Relaxed structures from a DFT study of N on Ge's site next to interstitial O in Ge (Fd-3m)

They can include metastable forms and reference structures, such as a clean host or a free molecule. Learned potentials proposed many of the starting structures, and made any amorphous part.

A periodic cell (Ge255NO, charge +1), relaxed in r2SCAN:
257
Lattice="-11.3521 11.3521 11.3521 11.3521 -11.3521 11.3521 11.3521 11.3521 -11.3521" pbc="T T T"
Ge 8.52 8.522 -8.515
Ge 7.097 7.1 -7.095
Ge 12.768 7.095 -7.094
Ge 9.942 9.943 -7.095
Ge 7.105 12.78 -7.095
Ge 14.187 5.677 -5.677
Ge 5.684 8.522 -5.68
Ge 11.354 8.519 -5.679
Ge 8.521 11.36 -5.68
Ge 5.68 14.193 -5.679
Ge 8.48 5.683 -5.641
Ge 12.77 4.259 -4.255
Ge 4.263 7.102 -4.263
Ge 9.937 7.098 -4.256
Ge 7.101 9.94 -4.26
Ge 4.259 12.775 -4.256
Ge 7.041 4.259 -4.201
Ge 8.505 2.848 -2.83
Ge 5.609 5.715 -2.764
Ge 11.354 5.679 -2.836
Ge 17.022 5.677 -2.843
Ge 2.876 8.448 -2.764
Ge 8.527 8.525 -2.846
Ge 5.687 11.366 -2.846
Ge 2.84 14.192 -2.836
Ge 2.782 2.905 -2.734
Ge 12.772 1.421 -1.415
Ge 7.047 1.473 -1.418
Ge 9.936 4.258 -1.416
Ge 15.606 4.255 -1.425
Ge 7.114 7.107 -1.425
Ge 12.774 7.104 -1.426
Ge 9.94 9.94 -1.422
Ge 4.269 9.953 -1.425
Ge 1.42 12.774 -1.416
Ge 7.101 12.779 -1.421
Ge 4.265 15.613 -1.426
Ge 4.081 4.463 -1.204
Ge 1.624 6.92 -1.204
Ge 8.482 0.033 0.007
Ge 14.188 -0.001 0.004
Ge 11.353 2.835 0.002
Ge 17.022 2.836 -0.003
Ge 5.621 2.914 0.038
O 1.072 3.912 0.044
Ge 8.516 5.677 -0.001
Ge 14.19 5.678 0
Ge 0.075 8.459 0.038
Ge 5.659 8.498 -0.036
Ge 11.357 8.517 -0.002
Ge 8.5 11.339 -0.005
Ge 2.838 11.355 -0.001
Ge -0.004 14.192 0.002
Ge 5.679 14.195 -0.002
Ge 2.84 17.029 0
N 2.975 5.814 0.091
Ge 4.165 7.004 1.262
Ge 7.096 -1.42 1.42
Ge 12.77 -1.421 1.424
Ge 18.45 -1.416 1.415
Ge -1.42 1.419 1.439
Ge 4.261 1.413 1.408
Ge 9.936 1.415 1.425
Ge 15.608 1.417 1.421
Ge 12.775 4.245 1.419
Ge 7.113 4.257 1.435
Ge 18.438 4.258 1.418
Ge 1.863 4.702 1.387
Ge 9.938 7.092 1.412
Ge 7.072 9.91 1.42
Ge 1.419 9.952 1.435
Ge -1.423 12.775 1.425
Ge 4.253 12.777 1.412
Ge 9.923 12.762 1.421
Ge 1.407 15.613 1.419
Ge -1.421 18.447 1.421
Ge 1.419 21.277 1.418
Ge 8.519 -2.838 2.844
Ge 14.191 -2.839 2.843
Ge 0.017 0.008 2.836
Ge 5.676 -0.006 2.837
Ge 11.354 -0.009 2.849
Ge 17.036 0.007 2.837
Ge 8.525 2.83 2.848
Ge -2.831 2.856 2.836
Ge 2.935 2.918 2.809
Ge 5.639 5.665 2.79
Ge 11.354 5.663 2.827
Ge 17.023 5.678 2.84
Ge 0.079 5.774 2.809
Ge 2.827 8.478 2.79
Ge 8.513 8.508 2.824
Ge -0.009 11.364 2.848
Ge 5.669 11.352 2.824
Ge -2.847 14.193 2.849
Ge 2.824 14.192 2.827
Ge 2.839 19.862 2.84
Ge 14.19 2.824 2.851
Ge -0.014 17.029 2.851
Ge 1.429 1.49 4.203
Ge -1.348 4.267 4.203
Ge 7.065 7.104 4.221
Ge 12.774 7.076 4.238
Ge 4.266 9.904 4.221
Ge 9.929 9.925 4.243
Ge 7.086 12.768 4.243
Ge 4.237 15.613 4.238
Ge 7.117 -4.255 4.278
Ge 12.775 -4.261 4.265
Ge 4.259 -1.419 4.256
Ge 9.939 -1.429 4.272
Ge 15.614 -1.417 4.257
Ge 7.097 1.413 4.258
Ge 12.773 1.396 4.28
Ge 4.306 4.269 4.301
Ge 9.938 4.252 4.259
Ge 15.609 4.255 4.258
Ge -4.258 7.097 4.256
Ge 1.43 7.144 4.301
Ge -1.426 9.936 4.258
Ge -4.267 12.777 4.272
Ge 1.414 12.777 4.259
Ge -1.442 15.612 4.28
Ge 2.845 0.038 5.639
Ge -2.801 5.684 5.639
Ge 11.344 8.481 5.639
Ge 5.643 14.183 5.639
Ge 8.547 -5.677 5.71
Ge 14.185 -5.68 5.69
Ge 11.359 -2.854 5.697
Ge 5.681 -2.837 5.681
Ge 8.517 -0.006 5.68
Ge 14.196 -0.033 5.711
Ge 5.706 2.831 5.703
Ge 11.356 2.832 5.683
Ge 0.015 2.854 5.67
Ge 2.847 5.685 5.686
Ge 8.492 5.67 5.651
Ge 14.19 5.673 5.675
Ge -5.676 8.52 5.681
Ge -0.007 8.544 5.703
Ge 5.671 8.509 5.67
Ge 2.831 11.331 5.651
Ge 8.499 11.338 5.652
Ge -2.845 11.356 5.68
Ge -5.693 14.198 5.697
Ge -0.007 14.195 5.683
Ge 12.773 9.883 7.042
Ge 7.044 15.612 7.042
Ge 4.254 -4.253 7.093
Ge 1.421 -1.393 7.071
Ge 7.105 -1.424 7.102
Ge -1.411 1.427 7.086
Ge 4.262 1.42 7.098
Ge 9.937 1.411 7.099
Ge -4.232 4.26 7.071
Ge 1.427 4.265 7.1
Ge 7.11 4.256 7.109
Ge 12.772 4.256 7.097
Ge -7.091 7.092 7.093
Ge -1.419 7.101 7.098
Ge 4.26 7.099 7.105
Ge 9.918 7.089 7.076
Ge -4.263 9.943 7.102
Ge 1.417 9.949 7.109
Ge 7.09 9.928 7.088
Ge -1.428 12.776 7.099
Ge 4.251 12.756 7.076
Ge 9.913 12.752 7.066
Ge 9.993 -4.27 7.167
Ge 12.773 -1.473 7.151
Ge -7.109 12.832 7.167
Ge 11.322 11.261 8.424
Ge 8.422 14.161 8.424
Ge 2.837 -2.821 8.5
Ge 8.527 -2.849 8.526
Ge 0.005 0.009 8.507
Ge 5.683 -0.005 8.518
Ge 11.362 -0.008 8.522
Ge -2.829 2.844 8.507
Ge 2.842 2.839 8.517
Ge 8.526 2.832 8.524
Ge -5.66 5.676 8.5
Ge 0 5.681 8.517
Ge 5.676 5.671 8.519
Ge 11.343 5.675 8.506
Ge -2.844 8.521 8.518
Ge 2.832 8.515 8.519
Ge 8.5 8.5 8.506
Ge 14.19 8.509 8.509
Ge 5.661 11.338 8.506
Ge -5.687 11.366 8.526
Ge -0.007 11.365 8.524
Ge 2.836 14.182 8.506
Ge 11.418 -5.732 8.618
Ge 9.802 -7.132 9.832
Ge 7.093 -4.259 9.936
Ge 9.986 -1.467 9.934
Ge 4.256 -1.417 9.933
Ge 1.421 1.421 9.934
Ge 7.116 1.399 9.936
Ge -1.417 4.259 9.934
Ge 4.262 4.25 9.938
Ge 9.934 4.259 9.937
Ge -4.256 7.095 9.933
Ge 1.412 7.101 9.938
Ge 7.09 7.089 9.936
Ge 12.769 7.093 9.927
Ge -7.098 9.931 9.936
Ge 4.25 9.928 9.936
Ge 9.922 9.913 9.922
Ge -1.439 9.955 9.936
Ge 7.074 12.761 9.922
Ge 11.171 -8.694 11.074
Ge 8.506 -5.692 11.345
Ge 11.35 8.509 11.349
Ge -8.531 11.345 11.345
Ge 8.518 11.356 11.339
Ge 5.673 -2.837 11.352
Ge 2.839 0.002 11.353
Ge 8.547 -0.031 11.359
Ge -0.006 2.833 11.352
Ge 5.688 2.826 11.355
Ge -2.836 5.678 11.353
Ge 2.836 5.674 11.354
Ge 8.512 5.675 11.356
Ge -5.676 8.512 11.352
Ge -0.012 8.527 11.355
Ge 5.675 8.514 11.353
Ge 9.927 -4.253 12.76
Ge 4.256 -4.25 12.777
Ge 1.421 -1.417 12.772
Ge 7.093 -1.418 12.772
Ge 4.258 1.42 12.774
Ge -4.255 4.26 12.772
Ge 1.415 4.254 12.773
Ge 7.093 4.257 12.776
Ge -7.088 7.094 12.777
Ge -1.419 7.096 12.774
Ge 4.256 7.094 12.774
Ge 2.839 -2.825 14.202
Ge 8.507 -2.838 14.189
Ge 0 -0.001 14.189
Ge 5.675 0.006 14.196
Ge -2.84 2.839 14.189
Ge 2.838 2.84 14.193
Ge -5.664 5.677 14.202
Ge 0.002 5.677 14.193
Ge 5.674 5.678 14.195
Ge 4.259 -1.397 15.63
Ge 1.419 1.42 15.611
Ge -1.419 4.258 15.611
Ge 4.252 4.261 15.617
Ge -0.008 2.831 17.025
Ge 2.836 0.033 17.062
Ge 1.407 4.246 18.454
Ge 1.381 1.288 21.184

A periodic cell (Ge255NO, net moment 1 μB), relaxed in r2SCAN:
257
Lattice="-11.3521 11.3521 11.3521 11.3521 -11.3521 11.3521 11.3521 11.3521 -11.3521" pbc="T T T"
Ge 8.52 8.527 -8.513
Ge 7.097 7.104 -7.091
Ge 12.769 7.1 -7.094
Ge 9.945 9.95 -7.097
Ge 7.107 12.78 -7.097
Ge 8.518 5.68 -5.681
Ge 14.188 5.681 -5.675
Ge 5.673 8.513 -5.664
Ge 11.352 8.523 -5.677
Ge 8.519 11.358 -5.677
Ge 5.679 14.192 -5.679
Ge 12.769 4.266 -4.251
Ge 9.93 7.101 -4.255
Ge 7.096 9.938 -4.257
Ge 4.259 12.774 -4.257
Ge 4.255 18.443 -4.258
Ge 4.27 7.077 -4.236
Ge 14.187 2.844 -2.833
Ge 5.673 5.636 -2.839
Ge 11.349 5.682 -2.834
Ge 8.503 8.512 -2.835
Ge 5.683 11.367 -2.842
Ge 2.838 14.192 -2.837
Ge 2.872 8.417 -2.713
Ge 12.771 1.423 -1.409
Ge 4.225 4.253 -1.417
Ge 9.931 4.257 -1.417
Ge 15.608 4.261 -1.42
Ge 7.077 7.076 -1.431
Ge 12.771 7.107 -1.426
Ge 9.927 9.932 -1.422
Ge 4.267 9.956 -1.421
Ge 1.42 12.772 -1.417
Ge 7.101 12.778 -1.42
Ge 4.262 15.612 -1.424
Ge 1.61 6.968 -1.06
Ge 8.518 -0.004 0.003
Ge 14.188 0 0.008
Ge 19.882 0.017 -0.01
Ge 5.679 2.843 -0.039
Ge 11.348 2.835 0.005
Ge 17.024 2.837 -0.001
Ge 8.503 5.673 -0.004
Ge 14.187 5.676 -0.002
Ge 0.027 8.511 0.047
Ge 5.618 8.474 -0.024
Ge 11.348 8.516 -0.002
Ge 8.489 11.331 0
Ge 2.833 11.355 0.007
Ge 5.679 14.196 0
Ge 2.844 17.032 -0.002
O 1.084 3.972 0.051
N 2.678 6.145 0.39
Ge 4.053 7.1 1.34
Ge 7.094 -1.414 1.424
Ge 12.77 -1.42 1.428
Ge 18.457 -1.407 1.415
Ge -1.394 1.438 1.429
Ge 4.26 1.446 1.386
Ge 9.928 1.417 1.428
Ge 15.609 1.418 1.425
Ge 12.772 4.244 1.421
Ge 7.072 4.255 1.405
Ge 18.443 4.258 1.418
Ge 1.784 4.805 1.428
Ge 9.928 7.088 1.409
Ge 15.609 7.093 1.414
Ge 7.053 9.893 1.412
Ge 4.254 12.776 1.414
Ge 9.917 12.758 1.42
Ge 1.417 15.614 1.41
Ge -1.421 18.45 1.42
Ge 1.403 9.969 1.455
Ge 2.84 -2.836 2.841
Ge 8.518 -2.834 2.849
Ge 14.19 -2.839 2.848
Ge 0.024 0.017 2.835
Ge 5.662 0.014 2.827
Ge 17.035 0.004 2.842
Ge 8.499 2.842 2.833
Ge -2.826 2.855 2.836
Ge 2.916 2.976 2.774
Ge 5.589 5.686 2.759
Ge 11.345 5.662 2.825
Ge 17.023 5.674 2.838
Ge 8.504 8.506 2.823
Ge 14.187 8.508 2.83
Ge 5.67 11.352 2.829
Ge 11.348 11.352 2.838
Ge 2.83 14.196 2.827
Ge 0.002 17.032 2.835
Ge 11.35 -0.006 2.853
Ge 14.187 2.821 2.855
Ge 0.017 5.768 2.858
Ge 2.819 8.565 2.876
Ge -0.016 11.383 2.857
Ge 1.442 1.513 4.182
Ge -1.383 4.272 4.238
Ge 7.044 7.095 4.201
Ge 12.769 7.074 4.235
Ge 9.923 9.923 4.241
Ge 7.088 12.769 4.243
Ge 4.24 15.616 4.241
Ge 7.125 -4.254 4.288
Ge 12.778 -4.263 4.273
Ge 4.26 -1.41 4.252
Ge 9.942 -1.431 4.28
Ge 15.614 -1.421 4.266
Ge 7.092 1.418 4.256
Ge 12.773 1.391 4.288
Ge 4.299 4.276 4.296
Ge 9.925 4.251 4.251
Ge 15.607 4.254 4.258
Ge 1.411 7.155 4.309
Ge -1.427 9.939 4.26
Ge 4.263 9.957 4.275
Ge 1.419 12.787 4.265
Ge -1.416 15.613 4.254
Ge 2.841 0.05 5.63
Ge 8.479 5.674 5.642
Ge 11.34 8.481 5.639
Ge 5.648 14.188 5.644
Ge 8.561 -5.671 5.725
Ge 14.189 -5.684 5.699
Ge 11.364 -2.858 5.709
Ge 5.681 -2.831 5.679
Ge 8.514 -0.003 5.678
Ge 14.192 -0.043 5.724
Ge 5.698 2.838 5.698
Ge 11.348 2.833 5.678
Ge 0.014 2.853 5.667
Ge -2.823 5.682 5.661
Ge 2.84 5.693 5.683
Ge 14.187 5.672 5.674
Ge -0.013 8.549 5.715
Ge 5.672 8.513 5.671
Ge 8.502 11.341 5.656
Ge -2.843 11.355 5.679
Ge 2.832 11.366 5.687
Ge 0.001 14.201 5.681
Ge 12.77 9.883 7.04
Ge 7.052 15.615 7.046
Ge 12.778 -7.112 7.125
Ge 4.255 -4.248 7.093
Ge 1.421 -1.386 7.066
Ge 7.109 -1.427 7.104
Ge -1.41 1.427 7.086
Ge 4.262 1.421 7.095
Ge 9.939 1.408 7.099
Ge -4.246 4.259 7.085
Ge 1.427 4.265 7.098
Ge 7.108 4.257 7.106
Ge 12.766 4.256 7.094
Ge -1.421 7.097 7.104
Ge 4.26 7.101 7.103
Ge 9.91 7.088 7.07
Ge -4.255 9.925 7.094
Ge 7.091 9.929 7.089
Ge 1.422 9.951 7.116
Ge -7.086 12.754 7.086
Ge -1.411 12.769 7.093
Ge 4.254 12.78 7.099
Ge 9.917 12.755 7.07
Ge -4.246 15.594 7.084
Ge 10.025 -4.284 7.195
Ge 12.787 -1.496 7.176
Ge 11.328 11.269 8.433
Ge 8.433 14.169 8.432
Ge 5.673 -5.672 8.51
Ge 2.835 -2.817 8.497
Ge 8.536 -2.849 8.526
Ge -0.003 0.004 8.51
Ge 5.682 -0.004 8.516
Ge 11.362 -0.014 8.523
Ge -2.83 2.844 8.51
Ge 2.84 2.837 8.516
Ge 8.525 2.833 8.521
Ge -5.668 5.677 8.508
Ge 0.003 5.677 8.518
Ge 5.675 5.671 8.517
Ge 11.34 5.677 8.502
Ge -2.839 8.513 8.522
Ge 2.838 8.515 8.521
Ge 8.501 8.503 8.508
Ge 14.188 8.511 8.509
Ge -5.672 11.343 8.51
Ge 5.666 11.344 8.51
Ge 0 11.36 8.528
Ge -8.51 14.158 8.513
Ge -2.829 14.186 8.508
Ge 11.47 -5.715 8.677
Ge 9.817 -7.12 9.835
Ge 7.099 -4.259 9.934
Ge 4.256 -1.416 9.931
Ge 9.959 -1.438 9.944
Ge 1.415 1.419 9.933
Ge 7.104 1.412 9.936
Ge -1.417 4.259 9.936
Ge 4.259 4.252 9.937
Ge 9.933 4.261 9.935
Ge -4.257 7.095 9.938
Ge 1.421 7.093 9.938
Ge 7.089 7.091 9.935
Ge 12.766 7.094 9.927
Ge -7.094 9.931 9.934
Ge -1.415 9.93 9.938
Ge 4.252 9.932 9.939
Ge 9.925 9.917 9.922
Ge -4.245 12.762 9.917
Ge 7.082 12.766 9.925
Ge 11.217 -8.657 11.074
Ge 5.674 -2.839 11.347
Ge 11.351 2.842 11.35
Ge 11.35 8.513 11.35
Ge -8.524 11.351 11.343
Ge 8.512 -5.686 11.351
Ge 2.836 0.002 11.352
Ge 8.528 -0.011 11.357
Ge -0.009 2.831 11.355
Ge 5.681 2.834 11.356
Ge -2.836 5.678 11.357
Ge 2.84 5.672 11.357
Ge 8.512 5.678 11.355
Ge -5.675 8.514 11.356
Ge 0.003 8.512 11.358
Ge 5.679 8.519 11.355
Ge 9.914 -4.236 12.778
Ge 1.416 -1.418 12.77
Ge 7.088 -1.415 12.766
Ge 4.252 1.422 12.773
Ge 9.926 1.431 12.772
Ge -4.255 4.26 12.775
Ge 1.413 4.254 12.775
Ge 7.09 4.263 12.775
Ge -7.087 7.097 12.781
Ge -1.418 7.097 12.779
Ge 4.257 7.099 12.776
Ge -9.93 9.931 12.768
Ge 8.492 -2.83 14.195
Ge 5.671 0.001 14.185
Ge -2.837 2.842 14.194
Ge 2.836 2.841 14.195
Ge 8.509 2.846 14.191
Ge -5.659 5.681 14.208
Ge 0.002 5.678 14.199
Ge 5.674 5.682 14.197
Ge 7.089 -4.259 15.611
Ge 4.258 -1.427 15.599
Ge 1.416 1.42 15.613
Ge 7.094 1.417 15.604
Ge -1.415 4.258 15.619
Ge 4.254 4.26 15.617
Ge 5.672 -2.841 17.028
Ge 2.838 -0.012 17.015
Ge -0.001 2.84 17.038
Ge 5.676 2.831 17.023
Ge 1.407 1.299 21.172

A periodic cell (Ge255NO, charge -1), relaxed in r2SCAN:
257
Lattice="-11.3521 11.3521 11.3521 11.3521 -11.3521 11.3521 11.3521 11.3521 -11.3521" pbc="T T T"
Ge 8.521 8.526 -8.513
Ge 7.1 7.103 -7.089
Ge 12.77 7.102 -7.097
Ge 9.946 9.952 -7.099
Ge 7.107 12.778 -7.096
Ge 14.188 5.682 -5.676
Ge 5.668 8.5 -5.655
Ge 11.351 8.522 -5.677
Ge 8.517 11.354 -5.674
Ge 5.678 14.19 -5.678
Ge 12.768 4.268 -4.251
Ge 9.927 7.1 -4.258
Ge 7.095 9.931 -4.256
Ge 4.258 12.77 -4.256
Ge 4.296 7.047 -4.214
Ge 2.929 2.846 -2.806
Ge 14.186 2.849 -2.829
Ge 5.655 5.552 -2.818
Ge 11.345 5.681 -2.834
Ge 8.494 8.5 -2.83
Ge 5.681 11.36 -2.841
Ge 11.347 11.352 -2.84
Ge 2.837 14.19 -2.838
Ge 2.877 8.393 -2.706
Ge 7.056 7.047 -1.455
Ge 12.77 1.427 -1.405
Ge 9.923 4.256 -1.419
Ge 15.609 4.264 -1.418
Ge 12.769 7.106 -1.427
Ge 4.264 9.947 -1.421
Ge 9.921 9.925 -1.424
Ge 1.42 12.768 -1.418
Ge 7.099 12.773 -1.42
Ge 4.26 15.611 -1.423
Ge 4.085 4.418 -1.281
Ge 1.588 6.975 -1.035
Ge 5.645 2.882 -0.127
Ge 2.834 0.012 -0.01
Ge 14.188 0 0.009
Ge 19.885 0.02 -0.009
Ge 11.343 2.838 0.006
Ge 17.025 2.836 -0.001
Ge 8.491 5.672 -0.006
Ge 14.186 5.676 -0.002
Ge 0.01 8.522 0.047
Ge 5.606 8.451 -0.031
Ge 11.346 8.514 -0.002
Ge 2.832 11.35 0.008
Ge 8.484 11.324 0.001
Ge 5.679 14.193 0
Ge 2.845 17.034 -0.005
Ge 0.001 19.87 -0.002
O 0.986 4.072 0.081
N 2.48 6.332 0.577
Ge 7.096 -1.409 1.422
Ge 12.771 -1.422 1.43
Ge 18.459 -1.406 1.415
Ge -1.389 1.446 1.424
Ge 9.925 1.416 1.427
Ge 15.61 1.417 1.426
Ge 4.285 1.47 1.354
Ge 7.05 4.233 1.374
Ge 12.769 4.245 1.423
Ge 18.444 4.257 1.418
Ge 4.022 7.123 1.37
Ge 9.923 7.083 1.405
Ge 15.609 7.091 1.412
Ge 7.043 9.879 1.406
Ge 12.767 9.932 1.417
Ge 4.255 12.773 1.414
Ge 9.915 12.753 1.419
Ge 1.42 15.614 1.404
Ge -1.417 18.453 1.419
Ge 1.734 4.839 1.473
Ge 1.399 9.967 1.458
Ge 2.912 2.979 2.749
Ge 5.582 5.679 2.741
Ge 2.84 -2.832 2.838
Ge 8.518 -2.832 2.846
Ge 0.024 0.02 2.833
Ge 5.659 0.027 2.814
Ge 17.034 0.001 2.845
Ge 8.488 2.848 2.821
Ge -2.826 2.855 2.838
Ge 11.343 5.664 2.826
Ge 17.024 5.673 2.837
Ge 8.501 8.502 2.821
Ge 14.189 8.506 2.828
Ge 5.672 11.348 2.829
Ge 11.349 11.351 2.839
Ge -2.841 14.198 2.839
Ge 2.831 14.194 2.824
Ge 0.009 17.031 2.829
Ge 14.191 -2.84 2.851
Ge 11.349 -0.006 2.851
Ge 14.186 2.82 2.856
Ge -0.011 5.777 2.907
Ge 2.818 8.59 2.905
Ge -0.016 11.384 2.857
Ge 4.262 -1.402 4.244
Ge 1.446 1.519 4.173
Ge 9.919 4.249 4.245
Ge 7.036 7.088 4.191
Ge 12.767 7.076 4.237
Ge 9.922 9.921 4.239
Ge 7.091 12.768 4.242
Ge -1.408 15.616 4.247
Ge 4.239 15.617 4.238
Ge 7.126 -4.254 4.286
Ge 12.783 -4.268 4.278
Ge 9.944 -1.432 4.281
Ge 15.617 -1.427 4.271
Ge 7.091 1.42 4.251
Ge 12.773 1.387 4.289
Ge -1.403 4.271 4.262
Ge 4.291 4.276 4.284
Ge 15.607 4.254 4.259
Ge 1.408 7.169 4.326
Ge -1.428 9.941 4.262
Ge 4.264 9.974 4.295
Ge 1.42 12.79 4.266
Ge 2.839 0.053 5.626
Ge 8.477 5.676 5.638
Ge 11.343 8.488 5.645
Ge 5.647 14.188 5.64
Ge 8.563 -5.67 5.724
Ge 14.192 -5.685 5.712
Ge 11.366 -2.86 5.709
Ge 5.68 -2.827 5.674
Ge 8.513 -0.001 5.675
Ge 14.191 -0.05 5.727
Ge 0.015 2.849 5.668
Ge 5.693 2.84 5.69
Ge 11.345 2.834 5.674
Ge -2.836 5.682 5.676
Ge 2.839 5.693 5.683
Ge 14.186 5.673 5.675
Ge 5.675 8.513 5.67
Ge -0.017 8.557 5.727
Ge 8.506 11.342 5.658
Ge -2.843 11.356 5.679
Ge 2.832 11.378 5.699
Ge -5.668 14.179 5.675
Ge 0.002 14.202 5.679
Ge -2.825 17.025 5.663
Ge 12.771 9.896 7.046
Ge 7.05 15.616 7.041
Ge 12.806 -7.134 7.144
Ge 4.256 -4.246 7.091
Ge 1.421 -1.385 7.063
Ge 7.11 -1.428 7.101
Ge -1.41 1.424 7.087
Ge 4.262 1.421 7.092
Ge 9.941 1.406 7.098
Ge -4.254 4.258 7.095
Ge 1.427 4.264 7.097
Ge 7.106 4.256 7.101
Ge 12.765 4.254 7.093
Ge -1.424 7.097 7.11
Ge 4.263 7.1 7.102
Ge 9.91 7.089 7.068
Ge 15.606 7.094 7.096
Ge -4.256 9.925 7.096
Ge 7.095 9.928 7.089
Ge 1.423 9.957 7.125
Ge -1.409 12.77 7.094
Ge 4.255 12.788 7.106
Ge 9.924 12.757 7.07
Ge -4.237 15.603 7.076
Ge 10.031 -4.29 7.197
Ge 12.794 -1.51 7.183
Ge 8.429 14.168 8.425
Ge 5.674 -5.671 8.508
Ge 8.539 -2.85 8.523
Ge 2.834 -2.817 8.496
Ge 5.682 -0.004 8.513
Ge 11.363 -0.02 8.522
Ge -2.831 2.841 8.511
Ge 2.84 2.836 8.515
Ge 8.524 2.833 8.518
Ge -5.673 5.679 8.513
Ge 0.003 5.675 8.519
Ge 5.678 5.672 8.518
Ge 11.34 5.679 8.501
Ge -2.839 8.514 8.524
Ge 2.839 8.513 8.522
Ge 8.508 8.508 8.51
Ge -5.666 11.35 8.504
Ge 5.666 11.343 8.51
Ge 11.345 11.294 8.45
Ge 0.001 11.363 8.533
Ge -2.831 14.181 8.501
Ge 11.48 -5.722 8.677
Ge 9.813 -7.124 9.823
Ge 7.103 -4.261 9.934
Ge 4.256 -1.417 9.93
Ge 9.947 -1.43 9.946
Ge 1.415 1.417 9.933
Ge 7.1 1.416 9.935
Ge -1.417 4.257 9.937
Ge 4.259 4.253 9.937
Ge 9.933 4.26 9.933
Ge -4.258 7.097 9.941
Ge 1.424 7.09 9.939
Ge 7.093 7.094 9.935
Ge 12.767 7.098 9.925
Ge -7.091 9.941 9.931
Ge -1.412 9.928 9.942
Ge 4.253 9.932 9.94
Ge 9.934 9.927 9.921
Ge -4.247 12.766 9.925
Ge 7.083 12.765 9.923
Ge 11.225 -8.641 11.071
Ge 5.675 -2.842 11.345
Ge 11.352 2.84 11.346
Ge -2.833 11.349 11.347
Ge 8.518 -5.689 11.351
Ge 2.836 0.001 11.352
Ge 8.521 -0.004 11.356
Ge -0.009 2.828 11.356
Ge 5.679 2.836 11.357
Ge -2.835 5.678 11.357
Ge 2.841 5.67 11.358
Ge 8.513 5.679 11.355
Ge -5.675 8.52 11.355
Ge 0.007 8.509 11.357
Ge 5.681 8.519 11.356
Ge 9.915 -4.237 12.785
Ge 7.086 -1.414 12.766
Ge 4.252 1.422 12.774
Ge 9.925 1.433 12.771
Ge -4.254 4.259 12.776
Ge 1.414 4.252 12.777
Ge 7.091 4.264 12.777
Ge -7.086 7.1 12.778
Ge -1.416 7.096 12.78
Ge 4.259 7.098 12.778
Ge -9.925 9.939 12.762
Ge 8.491 -2.83 14.196
Ge 5.672 -0.001 14.185
Ge -2.833 2.842 14.195
Ge 2.838 2.841 14.199
Ge -5.659 5.682 14.206
Ge 0.005 5.678 14.201
Ge 5.674 5.68 14.201
Ge 7.085 -4.259 15.613
Ge 4.255 -1.429 15.597
Ge 1.417 1.418 15.616
Ge 7.093 1.419 15.602
Ge -1.409 4.256 15.623
Ge 4.256 4.259 15.626
Ge 5.671 -2.84 17.028
Ge 2.847 -0.011 17.014
Ge 0.011 2.845 17.047
Ge 4.259 1.406 18.439
Ge 2.837 -2.834 19.862
Ge 1.445 1.34 21.164
